Relaxed crystal structures

HfIrSb (F-43m), relaxed in rev-vdW-DF2:
{"group": "F-43m", "cell": {"a": 6.304}, "sites": [["Hf", "4a", 0, 0, 0], ["Sb", "4b", 0.5, 0.5, 0.5], ["Ir", "4c", 0.25, 0.25, 0.25]]}

OsSb2 (Pnnm), relaxed in rev-vdW-DF2:
{"group": "Pnnm", "cell": {"a": 5.993, "b": 6.742, "c": 3.24}, "sites": [["Os", "2a", 0, 0, 0], ["Sb", "4g", 0.1814, 0.358, 0]]}

TaRuSb (F-43m), relaxed in rev-vdW-DF2:
{"group": "F-43m", "cell": {"a": 6.16}, "sites": [["Ta", "4a", 0, 0, 0], ["Sb", "4b", 0.5, 0.5, 0.5], ["Ru", "4c", 0.25, 0.25, 0.25]]}

TaOsSb (F-43m), relaxed in rev-vdW-DF2:
{"group": "F-43m", "cell": {"a": 6.202}, "sites": [["Ta", "4a", 0, 0, 0], ["Sb", "4b", 0.5, 0.5, 0.5], ["Os", "4c", 0.25, 0.25, 0.25]]}

Hf2Os3Sb2 (R3m), relaxed in rev-vdW-DF2:
{"group": "R3m", "cell": {"a": 4.512, "c": 22.053}, "sites": [["Hf", "3a", 0, 0, 0], ["Hf", "3a", 0, 0, 0.5077], ["Sb", "3a", 0, 0, 0.2502], ["Sb", "3a", 0, 0, 0.7606], ["Os", "3a", 0, 0, 0.1265], ["Os", "3a", 0, 0, 0.3806], ["Os", "3a", 0, 0, 0.6318]]}

Hf2OsPtSb2 (I-42d), relaxed in rev-vdW-DF2:
{"group": "I-42d", "cell": {"a": 6.337, "c": 12.645}, "sites": [["Os", "4a", 0, 0, 0], ["Pt", "4b", 0, 0, 0.5], ["Hf", "8d", 0.2487, 0.25, 0.125], ["Sb", "8d", 0.7595, 0.25, 0.125]]}

HfRhSb (F-43m), relaxed in rev-vdW-DF2:
{"group": "F-43m", "cell": {"a": 6.265}, "sites": [["Hf", "4a", 0, 0, 0], ["Sb", "4b", 0.5, 0.5, 0.5], ["Rh", "4c", 0.25, 0.25, 0.25]]}

HfIrSb (Pnma), relaxed in rev-vdW-DF2:
{"group": "Pnma", "cell": {"a": 6.795, "b": 4.066, "c": 8.549}, "sites": [["Hf", "4c", 0.0105, 0.25, 0.6577], ["Sb", "4c", 0.1546, 0.25, 0.0991], ["Ir", "4c", 0.7525, 0.25, 0.0992]]}

HfIrSb (P-62m), relaxed in rev-vdW-DF2:
{"group": "P-62m", "cell": {"a": 7.125, "c": 3.96}, "sites": [["Hf", "3g", 0.6043, 0, 0.5], ["Sb", "3f", 0.273, 0, 0], ["Ir", "2c", "1/3", "2/3", 0], ["Ir", "1b", 0, 0, 0.5]]}
